Relaxed point defects in Cr3Mg2N5 (Cmc21)

Each is one defect in a periodic cell, named by the atoms that it adds and removes. Nearby atoms may have rearranged, and its site needn't be the most stable one. Unless it was free, the lattice is the bulk crystal's, which may come from another functional.

One N vacancy (Cr24Mg16N39, net moment 57 μB), relaxed in r2SCAN:
79
Lattice="-8.1306 -2.8226 5.0349 8.1306 2.8226 5.0349 8.1306 14.1128 0" pbc="T T T"
N -0.003 2.026 1.848
N 8.129 10.493 1.844
N 4.742 4.803 1.859
N 3.405 7.614 1.861
N 4.723 10.428 1.867
N 1.576 4.585 2.054
N 6.522 7.389 2.063
N 6.522 13.039 2.059
N 9.732 13.037 2.065
Mg 1.694 0.993 2.406
Mg -1.646 0.967 2.469
Cr 0.008 3.73 2.517
Cr 3.245 3.807 2.503
Mg 1.646 6.62 2.461
Cr 4.884 6.597 2.482
Cr 3.239 9.419 2.479
Mg 6.479 9.434 2.462
Cr 4.877 12.241 2.471
Cr 8.128 12.2 2.513
N -4.728 0.864 4.382
N 0.006 3.62 4.363
N -3.403 3.674 4.378
N 3.41 3.688 4.391
N 8.127 6.439 4.357
N 4.726 6.504 4.382
N -0.001 9.269 4.356
N 3.402 9.32 4.375
N 4.728 12.137 4.375
N 8.127 12.092 4.358
N 11.535 12.137 4.385
N 12.856 14.95 4.395
N 1.601 1.083 4.54
N -6.534 -1.756 4.617
N -1.598 1.079 4.582
N 6.528 3.898 4.578
N -1.604 6.712 4.585
N 1.608 6.727 4.581
N 6.526 9.54 4.578
N 9.734 9.546 4.581
Cr 3.25 1.875 4.949
Cr -4.873 -0.938 4.972
Cr -3.249 1.867 5.007
Cr 0.007 1.911 5.027
Mg -1.651 4.669 4.98
Mg 1.652 4.682 4.983
Cr 4.889 4.699 5.004
Cr 8.125 4.736 5.039
Cr 3.247 7.52 5
Mg 6.482 7.498 4.983
Mg 9.775 7.497 4.98
Cr -0.003 7.564 5.031
Mg 1.652 10.315 4.984
Cr 4.886 10.343 4.999
Cr 11.378 10.334 4.998
Cr 8.128 10.387 5.033
Mg 6.475 13.146 4.985
Mg 9.781 13.154 4.966
Cr 13.014 13.152 5.006
Mg 14.608 15.965 4.975
N 0.018 2.021 6.873
N 3.406 1.967 6.876
N 4.73 4.792 6.903
N 3.406 7.611 6.9
N 4.726 10.406 6.889
N 8.126 10.501 6.88
N 1.606 4.571 7.099
N 6.528 7.387 7.103
N 6.532 13.049 7.092
N 9.733 13.048 7.089
Mg -1.644 0.971 7.491
Mg 1.665 0.974 7.525
Cr 0.004 3.726 7.547
Cr 3.25 3.765 7.51
Mg 1.651 6.616 7.499
Cr 4.884 6.594 7.516
Cr 3.246 9.422 7.519
Mg 6.483 9.435 7.501
Cr 4.89 12.204 7.534
Cr 8.123 12.212 7.545
